Relaxed structures: F-43m GaAs(100) on I-4 ZnGa2Se4(100)

4 cells of GaAs(100) on 1 of ZnGa2Se4(100), with [010] along [010]; the film is strained by −2.1% and −3.7% in the plane and +2.7% along its normal. The learned potential PET-MAD placed the film on the substrate, for up to three pairs of terminations. DFT then relaxed up to 6 Å on each side of the interface, with the rest of the substrate held and the rest of the film rigid, and the same atoms of each slab alone.

The interface (32 As, 46 Ga, 28 Se and 7 Zn atoms), relaxed in r2SCAN+rVV10:
113
Lattice="5.5327 0 0 0 10.8763 0 0 0 57.6" pbc="T T F"
Se 1.448 1.269 7.236
Se 4.108 4.161 7.338
Ga 2.735 2.649 8.584
Zn 0.331 0.429 9.073
Ga 5.198 5.013 9.164
Se 4.11 6.917 10.104
Se 1.465 9.426 10.149
Se 4.124 1.496 10.305
Se 1.405 3.945 10.294
Zn 2.758 5.484 11.616
Ga 0.014 8.172 11.617
Ga 2.786 10.86 11.6
Se 1.337 1.426 12.915
Se 4.229 4.01 12.943
Se 1.437 6.887 13.088
Se 4.061 9.427 13.054
Zn 0 0 14.383
Ga 2.766 2.719 14.383
Ga 0 5.438 14.383
Se 4.096 6.887 15.678
Se 1.472 9.427 15.712
Se 1.295 3.989 15.82
Se 4.204 1.449 15.855
Ga 2.766 0 17.149
Zn 2.766 5.438 17.149
Ga 0 8.157 17.149
Se 1.329 1.449 18.444
Se 4.238 3.989 18.479
Se 1.437 6.887 18.621
Se 4.061 9.427 18.587
Zn 0 0 19.916
Ga 2.766 2.719 19.916
Ga 0 5.438 19.916
Se 4.087 6.877 21.21
Se 1.472 9.431 21.246
Se 4.207 1.446 21.385
Se 1.291 3.987 21.352
Zn 2.745 5.437 22.681
Ga 0.001 8.146 22.674
Ga 2.781 10.872 22.677
Se 1.337 1.445 23.982
Se 4.23 3.995 24.01
Se 4.079 9.428 24.116
Se 1.405 6.862 24.16
Ga 2.834 2.657 25.437
Ga 5.341 5.569 25.484
Zn 0.064 10.834 25.454
As 3.936 7.037 26.723
Se 1.463 9.414 26.848
As 4.162 1.291 26.878
Se 1.361 4.1 26.867
Ga 2.891 5.579 28.308
Ga 5.477 8.114 28.254
Ga 2.714 10.854 28.324
Ga 5.453 2.67 28.361
As 1.36 6.808 29.739
As 4.138 9.511 29.747
As 1.367 1.363 29.772
As 4.128 4.103 29.765
Ga 2.748 2.726 31.211
Ga 5.53 5.463 31.205
Ga 2.746 8.166 31.188
Ga 5.497 10.871 31.204
As 4.127 6.807 32.649
As 1.364 9.521 32.65
As 4.131 1.366 32.655
As 1.363 4.086 32.652
Ga 2.748 0.005 34.096
Ga 5.514 2.725 34.096
Ga 2.748 5.444 34.096
Ga 5.514 8.163 34.096
As 1.365 1.365 35.547
As 4.131 4.084 35.547
As 1.365 6.803 35.547
As 4.131 9.522 35.547
Ga 5.514 0.005 36.997
Ga 2.748 2.725 36.997
Ga 5.514 5.444 36.997
Ga 2.748 8.163 36.997
As 4.131 1.365 38.448
As 1.365 4.084 38.448
As 4.131 6.803 38.448
As 1.365 9.522 38.448
Ga 2.748 0.005 39.898
Ga 5.514 2.725 39.898
Ga 2.748 5.444 39.898
Ga 5.514 8.163 39.898
As 1.365 1.365 41.349
As 4.131 4.084 41.349
As 1.365 6.803 41.349
As 4.131 9.522 41.349
Ga 5.514 0.005 42.8
Ga 2.748 2.725 42.8
Ga 5.514 5.444 42.8
Ga 2.748 8.163 42.8
As 4.131 1.365 44.25
As 1.365 4.084 44.25
As 4.131 6.803 44.25
As 1.365 9.522 44.25
Ga 2.764 0.018 45.701
Ga 5.497 2.712 45.706
Ga 2.764 5.456 45.701
Ga 5.497 8.15 45.706
As 1.362 1.361 47.166
As 4.128 4.087 47.182
As 1.362 6.799 47.166
As 4.128 9.525 47.182
Ga 2.412 3.053 48.55
Ga 2.412 8.491 48.55
Ga 0.311 5.118 48.561
Ga 0.311 10.556 48.561
As 1.334 4.048 50.364
As 1.334 9.486 50.364

The strained slab of F-43m GaAs(100) alone (32 As and 32 Ga atoms), relaxed in r2SCAN+rVV10:
64
Lattice="5.5327 0 0 0 10.8763 0 0 0 38.4" pbc="T T F"
As 3.671 1.827 7.447
As 3.671 7.266 7.447
Ga 3.104 0.282 9.095
Ga 5.22 2.371 9.104
Ga 3.104 5.721 9.095
Ga 5.22 7.809 9.104
As 1.343 1.269 10.477
As 4.222 4.105 10.501
As 1.343 6.707 10.478
As 4.222 9.543 10.501
Ga 2.721 2.744 11.873
Ga 2.721 8.182 11.874
Ga 5.525 0.002 12.033
Ga 5.525 5.44 12.033
As 4.1 1.396 13.388
As 1.387 4.061 13.413
As 4.1 6.835 13.388
As 1.387 9.5 13.413
Ga 2.748 0.005 14.846
Ga 5.514 2.725 14.846
Ga 2.748 5.444 14.846
Ga 5.514 8.163 14.846
As 1.365 1.365 16.297
As 4.131 4.084 16.297
As 1.365 6.803 16.297
As 4.131 9.522 16.297
Ga 5.514 0.005 17.747
Ga 2.748 2.725 17.747
Ga 5.514 5.444 17.747
Ga 2.748 8.163 17.747
As 4.131 1.365 19.198
As 1.365 4.084 19.198
As 4.131 6.803 19.198
As 1.365 9.522 19.198
Ga 2.748 0.005 20.649
Ga 5.514 2.725 20.649
Ga 2.748 5.444 20.649
Ga 5.514 8.163 20.649
As 1.365 1.365 22.099
As 4.131 4.084 22.099
As 1.365 6.803 22.099
As 4.131 9.522 22.099
Ga 5.514 0.005 23.55
Ga 2.748 2.725 23.55
Ga 5.514 5.444 23.55
Ga 2.748 8.163 23.55
As 4.131 1.365 25
As 1.365 4.084 25
As 4.131 6.803 25
As 1.365 9.522 25
Ga 2.764 0.018 26.451
Ga 5.497 2.712 26.456
Ga 2.764 5.456 26.451
Ga 5.497 8.15 26.456
As 1.362 1.361 27.916
As 4.128 4.087 27.932
As 1.362 6.799 27.916
As 4.128 9.525 27.932
Ga 2.412 3.053 29.3
Ga 0.311 5.118 29.311
Ga 2.412 8.491 29.3
Ga 0.311 10.556 29.311
As 1.334 4.048 31.114
As 1.334 9.486 31.114

The interface (32 As, 46 Ga, 28 Se and 7 Zn atoms), relaxed in r2SCAN+rVV10:
113
Lattice="5.5327 0 0 0 10.8763 0 0 0 56" pbc="T T F"
Se 1.448 1.269 6.737
Se 4.108 4.161 6.839
Ga 2.735 2.649 8.085
Zn 0.331 0.429 8.574
Ga 5.198 5.013 8.665
Se 4.11 6.917 9.604
Se 1.465 9.426 9.65
Se 4.124 1.496 9.806
Se 1.405 3.945 9.795
Zn 2.758 5.484 11.117
Ga 0.014 8.172 11.118
Ga 2.786 10.86 11.101
Se 1.337 1.426 12.416
Se 4.229 4.01 12.444
Se 1.437 6.887 12.589
Se 4.061 9.427 12.555
Zn 0 0 13.884
Ga 2.766 2.719 13.884
Ga 0 5.438 13.884
Se 4.096 6.887 15.179
Se 1.472 9.427 15.213
Se 1.295 3.989 15.321
Se 4.204 1.449 15.355
Ga 2.766 0 16.65
Zn 2.766 5.438 16.65
Ga 0 8.157 16.65
Se 1.329 1.449 17.945
Se 4.238 3.989 17.98
Se 1.437 6.887 18.122
Se 4.061 9.427 18.087
Zn 0 0 19.417
Ga 2.766 2.719 19.417
Ga 0 5.438 19.417
Se 4.09 6.856 20.735
Se 1.445 9.35 20.691
Se 4.21 1.43 20.884
Se 1.303 4.009 20.856
Ga 2.776 10.767 22.077
Ga 0.024 8.086 22.198
Zn 2.717 5.464 22.273
Se 1.423 1.484 23.264
Se 4.057 9.371 23.596
Se 4.242 4.175 23.667
Se 1.394 6.909 23.767
Zn 5.318 0.341 24.477
Ga 2.787 2.695 24.878
Ga 5.369 5.663 25.309
Se 3.93 1.074 26.227
Se 1.351 3.948 26.283
Ga 5.337 6.97 27.519
Ga 5.389 2.501 27.616
As 4.197 8.913 28.473
As 1.38 0.904 28.601
As 1.725 6.044 28.831
As 3.865 4.012 28.852
Ga 0.025 10.335 30.005
Ga 2.68 2.263 30.14
Ga 2.906 7.713 30.16
Ga 0.048 4.979 30.282
As 4.163 0.857 31.521
As 1.427 9.06 31.566
As 1.386 3.567 31.715
As 4.219 6.379 31.708
Ga 2.798 10.419 33.036
Ga 5.503 2.187 33.067
Ga 2.8 4.974 33.08
Ga 0.08 7.736 33.088
As 1.412 0.89 34.523
As 4.178 3.609 34.523
As 1.412 6.328 34.523
As 4.178 9.047 34.523
Ga 2.795 2.25 35.973
Ga 0.029 4.969 35.973
Ga 2.795 7.688 35.973
Ga 0.029 10.407 35.973
As 4.178 0.89 37.424
As 1.412 3.609 37.424
As 4.178 6.328 37.424
As 1.412 9.047 37.424
Ga 0.029 2.25 38.875
Ga 2.795 4.969 38.875
Ga 0.029 7.688 38.875
Ga 2.795 10.407 38.875
As 1.412 0.89 40.325
As 4.178 3.609 40.325
As 1.412 6.328 40.325
As 4.178 9.047 40.325
Ga 2.795 2.25 41.776
Ga 0.029 4.969 41.776
Ga 2.795 7.688 41.776
Ga 0.029 10.407 41.776
As 4.178 0.89 43.226
As 1.412 3.609 43.226
As 4.178 6.328 43.226
As 1.412 9.047 43.226
Ga 0.029 2.25 44.677
Ga 2.795 4.969 44.677
Ga 0.029 7.688 44.677
Ga 2.795 10.407 44.677
As 1.413 0.882 46.118
As 4.175 3.616 46.116
As 1.413 6.32 46.118
As 4.175 9.054 46.116
Ga 2.792 2.252 47.593
Ga 0.027 4.968 47.605
Ga 2.792 7.69 47.593
Ga 0.027 10.406 47.605
As 4.407 1.13 49.136
As 1.176 3.367 49.138
As 4.407 6.568 49.136
As 1.176 8.805 49.138
Ga 2.788 4.971 49.249
Ga 2.788 10.409 49.249

The strained slab of F-43m GaAs(100) alone (32 As and 32 Ga atoms), relaxed in r2SCAN+rVV10:
64
Lattice="5.5327 0 0 0 10.8763 0 0 0 34.56" pbc="T T F"
Ga 0.014 2.219 6.86
Ga 0.017 7.657 6.86
As 1.631 0.622 7.022
As 3.934 3.818 7.022
As 1.633 6.06 7.021
As 3.935 9.256 7.022
Ga 2.783 2.22 8.564
Ga 0.018 4.939 8.571
Ga 2.784 7.658 8.564
Ga 0.018 10.377 8.572
As 4.172 0.869 10.036
As 1.396 3.573 10.036
As 4.172 6.306 10.036
As 1.397 9.01 10.036
Ga 0.018 2.221 11.487
Ga 2.784 4.94 11.475
Ga 0.018 7.658 11.487
Ga 2.784 10.378 11.475
As 1.401 0.861 12.928
As 4.167 3.58 12.928
As 1.401 6.299 12.928
As 4.167 9.018 12.928
Ga 2.784 2.22 14.378
Ga 0.018 4.94 14.378
Ga 2.784 7.659 14.378
Ga 0.018 10.378 14.378
As 4.167 0.861 15.829
As 1.401 3.58 15.829
As 4.167 6.299 15.829
As 1.401 9.018 15.829
Ga 0.018 2.22 17.28
Ga 2.784 4.94 17.28
Ga 0.018 7.659 17.28
Ga 2.784 10.378 17.28
As 1.401 0.861 18.73
As 4.167 3.58 18.73
As 1.401 6.299 18.73
As 4.167 9.018 18.73
Ga 2.784 2.22 20.181
Ga 0.018 4.94 20.181
Ga 2.784 7.659 20.181
Ga 0.018 10.378 20.181
As 4.167 0.861 21.631
As 1.401 3.58 21.631
As 4.167 6.299 21.631
As 1.401 9.018 21.631
Ga 0.018 2.22 23.082
Ga 2.784 4.94 23.082
Ga 0.018 7.659 23.082
Ga 2.784 10.378 23.082
As 1.402 0.853 24.523
As 4.163 3.586 24.521
As 1.402 6.291 24.523
As 4.163 9.025 24.521
Ga 2.78 2.223 25.998
Ga 0.016 4.939 26.01
Ga 2.78 7.661 25.998
Ga 0.016 10.377 26.01
As 4.395 1.101 27.541
As 1.165 3.338 27.543
As 4.395 6.539 27.541
As 1.165 8.776 27.543
Ga 2.776 4.942 27.654
Ga 2.776 10.38 27.654
